Relaxed structures: Fm-3m TiN(100) on Imma BaAg2(011)

12 cells of TiN(100) on 4 of BaAg2(011), with [011] along [3-11]; the film is strained by +4.8% and +1.6% in the plane and −1.1% along its normal. The learned potential PET-MAD placed the film on the substrate, for up to three pairs of terminations. DFT then relaxed up to 6 Å on each side of the interface, with the rest of the substrate held and the rest of the film rigid, and the same atoms of each slab alone.

The interface (32 Ag, 16 Ba, 72 N and 72 Ti atoms), relaxed in r2SCAN+rVV10:
192
Lattice="-7.4243 5.7813 0 -4.9495 -11.5626 0 0 0 35.84" pbc="T T F"
Ba -4.948 -9.379 6.689
Ba -7.423 -3.597 6.689
Ba -2.473 -3.597 6.689
Ba -4.948 2.184 6.689
Ag -9.895 -5.891 7.124
Ag -4.946 -5.891 7.124
Ag -7.42 -0.109 7.124
Ag -2.471 -0.109 7.124
Ag -7.42 -6.999 7.741
Ag -9.895 -1.218 7.741
Ag -4.945 -1.218 7.741
Ag -7.42 4.563 7.741
Ag -7.421 -9.527 9.048
Ag -9.896 -3.746 9.048
Ag -4.946 -3.746 9.048
Ag -7.421 2.035 9.048
Ag -4.947 -10.58 10.028
Ag -7.422 -4.798 10.028
Ag -2.472 -4.798 10.028
Ag -4.947 0.983 10.028
Ba -9.901 -7.14 10.147
Ba -4.952 -7.14 10.147
Ba -7.427 -1.359 10.147
Ba -2.477 -1.359 10.147
Ag -7.445 -6.329 12.4
Ag -9.91 -0.54 12.426
Ag -4.936 -0.549 12.428
Ag -7.419 5.234 12.406
Ba -7.42 1.832 12.795
Ba -9.894 -3.959 12.912
Ba -4.947 -3.945 12.854
Ba -2.473 1.799 12.888
Ag -9.906 -7.362 13.471
Ag -4.99 -7.3 13.479
Ag -2.44 -1.555 13.514
Ag -7.419 -1.435 13.553
Ag -4.982 -9.215 15.497
Ag -2.484 -3.404 15.634
Ag -7.565 -3.334 15.554
Ag -4.87 2.3 15.554
Ba -7.526 -6.71 15.786
Ba -4.828 -1.019 15.81
Ba -10.059 -0.891 15.812
Ba -7.333 4.736 15.781
Ag -7.371 1.256 16.146
Ag -5.092 -4.35 16.272
Ag -9.988 -4.347 16.427
Ag -2.411 1.323 16.381
N -7.662 -6.229 18.619
N -3.312 -5.758 18.639
N -3.99 -1.378 18.625
N -7.073 4.868 18.608
N -5.203 -8.119 18.675
N -10.173 -4.25 18.73
Ti -7.966 -4 18.733
N -5.846 -3.761 18.688
Ti -3.618 -3.571 18.731
N -1.504 -3.29 18.686
N -8.311 -1.859 18.662
N -6.425 0.53 18.661
N -2.116 1.038 18.707
N -4.593 2.969 18.686
Ti -4.922 -10.214 18.757
Ti -7.365 -8.386 18.829
Ti -9.85 -6.491 18.781
Ti -5.489 -6.01 18.781
Ti -6.178 -1.622 18.834
Ti -1.839 -1.157 18.794
Ti -8.591 0.321 18.795
Ti -4.303 0.871 18.792
Ti -6.742 2.67 18.781
Ti -10.466 -2.124 18.854
N -4.902 -10.296 20.749
N -9.848 -6.446 20.744
N -5.507 -5.966 20.748
N -7.989 -4.034 20.738
N -3.662 -3.548 20.734
N -1.813 -1.14 20.747
N -7.374 -8.363 20.773
Ti -5.206 -8.136 20.806
Ti -7.683 -6.164 20.762
Ti -3.346 -5.681 20.778
Ti -10.151 -4.313 20.784
Ti -5.81 -3.811 20.773
Ti -1.509 -3.303 20.787
N -10.464 -2.106 20.784
Ti -8.301 -1.89 20.796
N -6.14 -1.622 20.77
Ti -3.979 -1.4 20.763
N -8.604 0.303 20.761
Ti -6.442 0.559 20.797
N -4.281 0.789 20.761
Ti -2.112 1.008 20.794
N -6.761 2.719 20.753
Ti -4.598 2.967 20.804
Ti -7.074 4.894 20.753
Ti -4.9 -10.29 22.848
Ti -9.852 -6.444 22.843
Ti -5.52 -5.957 22.843
Ti -7.985 -4.041 22.848
Ti -3.66 -3.563 22.843
Ti -6.134 -1.619 22.847
Ti -1.805 -1.139 22.844
Ti -8.611 0.316 22.847
Ti -4.283 0.798 22.846
Ti -6.756 2.701 22.844
Ti -7.371 -8.372 22.851
N -5.207 -8.125 22.88
N -7.682 -6.203 22.866
N -3.349 -5.722 22.87
N -10.156 -4.274 22.87
N -5.826 -3.79 22.866
N -1.497 -3.305 22.873
Ti -10.463 -2.104 22.854
N -8.3 -1.863 22.877
N -3.972 -1.382 22.866
N -6.445 0.542 22.875
N -2.115 1.025 22.874
N -4.59 2.957 22.878
N -7.066 4.88 22.864
N -4.896 -10.296 24.923
N -7.371 -8.369 24.923
Ti -5.209 -8.126 24.945
N -9.846 -6.442 24.923
Ti -7.684 -6.199 24.945
N -5.515 -5.96 24.923
Ti -3.353 -5.718 24.945
Ti -10.158 -4.272 24.945
N -7.989 -4.033 24.923
Ti -5.827 -3.79 24.945
N -3.659 -3.551 24.923
Ti -1.496 -3.309 24.945
N -10.464 -2.106 24.923
Ti -8.302 -1.863 24.945
N -6.133 -1.624 24.923
Ti -3.971 -1.382 24.945
N -1.803 -1.142 24.923
N -8.608 0.303 24.923
Ti -6.446 0.546 24.945
N -4.277 0.785 24.923
Ti -2.115 1.027 24.945
N -6.752 2.712 24.923
Ti -4.59 2.954 24.945
Ti -7.065 4.881 24.945
Ti -4.898 -10.296 27.008
Ti -7.372 -8.369 27.008
N -5.206 -8.129 27.028
Ti -9.847 -6.442 27.008
N -7.68 -6.202 27.028
Ti -5.516 -5.96 27.008
N -3.349 -5.72 27.028
N -10.155 -4.275 27.028
Ti -7.991 -4.033 27.008
N -5.824 -3.793 27.028
Ti -3.66 -3.551 27.008
N -1.493 -3.311 27.028
Ti -10.466 -2.106 27.008
N -8.299 -1.866 27.028
Ti -6.135 -1.624 27.008
N -3.968 -1.384 27.028
Ti -1.804 -1.143 27.008
Ti -8.61 0.303 27.008
N -6.443 0.543 27.028
Ti -4.279 0.784 27.008
N -2.112 1.025 27.028
Ti -6.754 2.712 27.008
N -4.587 2.952 27.028
N -7.062 4.879 27.028
Ti -5.205 -8.129 28.979
Ti -7.68 -6.202 28.979
Ti -3.349 -5.721 28.979
Ti -10.155 -4.275 28.979
Ti -5.824 -3.793 28.979
Ti -1.493 -3.312 28.979
Ti -8.299 -1.866 28.979
Ti -3.968 -1.385 28.979
Ti -6.443 0.543 28.979
Ti -2.112 1.024 28.979
Ti -4.586 2.951 28.979
Ti -7.061 4.879 28.979
N -4.895 -10.295 29.13
N -7.37 -8.368 29.13
N -9.845 -6.441 29.13
N -5.514 -5.959 29.13
N -7.989 -4.032 29.13
N -3.658 -3.55 29.13
N -10.463 -2.105 29.13
N -6.132 -1.623 29.13
N -1.802 -1.142 29.13
N -8.607 0.304 29.13
N -4.276 0.786 29.13
N -6.751 2.713 29.13

The strained slab of Fm-3m TiN(100) alone (72 N and 72 Ti atoms), relaxed in r2SCAN+rVV10:
144
Lattice="-7.4243 5.7813 0 -4.9495 -11.5626 0 0 0 24" pbc="T T F"
N -5.205 -8.127 6.767
N -7.681 -6.199 6.767
N -3.348 -5.717 6.767
N -10.155 -4.272 6.767
N -5.823 -3.79 6.767
N -1.493 -3.309 6.767
N -8.298 -1.862 6.767
N -3.968 -1.382 6.767
N -6.443 0.545 6.767
N -2.111 1.028 6.767
N -4.586 2.955 6.767
N -7.061 4.882 6.767
Ti -4.895 -10.294 6.915
Ti -7.37 -8.368 6.915
Ti -9.845 -6.441 6.915
Ti -5.515 -5.958 6.915
Ti -7.99 -4.032 6.915
Ti -3.657 -3.55 6.915
Ti -10.464 -2.103 6.915
Ti -6.133 -1.623 6.915
Ti -1.802 -1.141 6.915
Ti -8.607 0.304 6.915
Ti -4.277 0.786 6.915
Ti -6.752 2.714 6.915
N -4.896 -10.294 8.864
N -7.37 -8.367 8.863
Ti -5.204 -8.124 8.898
N -9.845 -6.44 8.863
Ti -7.678 -6.196 8.898
N -5.514 -5.958 8.864
Ti -3.35 -5.719 8.898
Ti -10.153 -4.27 8.898
N -7.989 -4.031 8.864
Ti -5.826 -3.792 8.898
N -3.658 -3.549 8.863
Ti -1.491 -3.307 8.898
N -10.464 -2.104 8.864
Ti -8.3 -1.865 8.898
N -6.133 -1.622 8.863
Ti -3.966 -1.379 8.898
N -1.802 -1.141 8.864
N -8.608 0.305 8.864
Ti -6.441 0.548 8.898
N -4.277 0.787 8.864
Ti -2.113 1.025 8.898
N -6.751 2.714 8.864
Ti -4.588 2.952 8.898
Ti -7.063 4.88 8.898
Ti -6.752 2.714 10.95
Ti -4.895 -10.294 10.95
Ti -7.37 -8.367 10.95
N -5.205 -8.126 10.984
Ti -9.845 -6.439 10.95
N -7.679 -6.2 10.984
Ti -5.514 -5.958 10.95
N -3.348 -5.717 10.984
N -10.155 -4.272 10.984
Ti -7.989 -4.032 10.95
N -5.823 -3.79 10.984
Ti -3.658 -3.549 10.95
N -1.493 -3.309 10.984
Ti -10.464 -2.104 10.95
N -8.298 -1.863 10.984
Ti -6.133 -1.622 10.95
N -3.967 -1.382 10.984
Ti -1.802 -1.14 10.95
Ti -8.607 0.305 10.95
N -6.442 0.545 10.984
Ti -4.277 0.786 10.95
N -2.111 1.028 10.984
N -4.586 2.955 10.984
N -7.06 4.882 10.984
N -4.893 -10.294 13.033
N -7.368 -8.367 13.033
N -9.843 -6.44 13.033
N -5.512 -5.958 13.033
N -7.987 -4.031 13.033
N -3.656 -3.55 13.033
N -10.462 -2.104 13.033
N -6.131 -1.622 13.033
N -1.8 -1.141 13.033
N -8.606 0.305 13.033
N -4.275 0.786 13.033
N -6.749 2.714 13.033
Ti -5.206 -8.125 13.055
Ti -7.681 -6.198 13.055
Ti -3.35 -5.716 13.055
Ti -10.156 -4.271 13.055
Ti -5.825 -3.789 13.055
Ti -1.494 -3.307 13.055
Ti -8.3 -1.862 13.055
Ti -3.969 -1.38 13.055
Ti -6.444 0.547 13.055
Ti -2.113 1.029 13.055
Ti -4.587 2.956 13.055
Ti -7.062 4.883 13.055
Ti -4.895 -10.295 15.118
Ti -7.37 -8.368 15.118
N -5.203 -8.127 15.137
Ti -9.845 -6.441 15.118
N -7.678 -6.2 15.137
Ti -5.514 -5.959 15.118
N -3.347 -5.719 15.137
N -10.153 -4.273 15.137
Ti -7.989 -4.032 15.118
N -5.822 -3.791 15.137
Ti -3.658 -3.55 15.118
N -1.491 -3.31 15.137
Ti -10.463 -2.105 15.118
N -8.296 -1.864 15.137
Ti -6.132 -1.623 15.118
N -3.966 -1.383 15.137
Ti -1.802 -1.141 15.118
Ti -8.607 0.304 15.118
N -6.44 0.545 15.137
Ti -4.276 0.786 15.118
N -2.11 1.026 15.137
Ti -6.751 2.713 15.118
N -4.584 2.953 15.137
N -7.059 4.881 15.137
Ti -5.203 -8.128 17.088
Ti -7.677 -6.201 17.088
Ti -3.346 -5.719 17.088
Ti -10.152 -4.274 17.088
Ti -5.821 -3.792 17.088
Ti -1.49 -3.31 17.088
Ti -8.296 -1.865 17.088
Ti -3.965 -1.383 17.088
Ti -6.44 0.544 17.088
Ti -2.109 1.026 17.088
Ti -4.584 2.953 17.088
Ti -7.059 4.88 17.088
N -4.892 -10.294 17.24
N -7.367 -8.367 17.24
N -9.842 -6.44 17.24
N -5.511 -5.958 17.24
N -7.986 -4.031 17.24
N -3.655 -3.549 17.24
N -10.461 -2.103 17.24
N -6.13 -1.622 17.24
N -1.799 -1.14 17.24
N -8.604 0.305 17.24
N -4.274 0.787 17.24
N -6.749 2.714 17.24
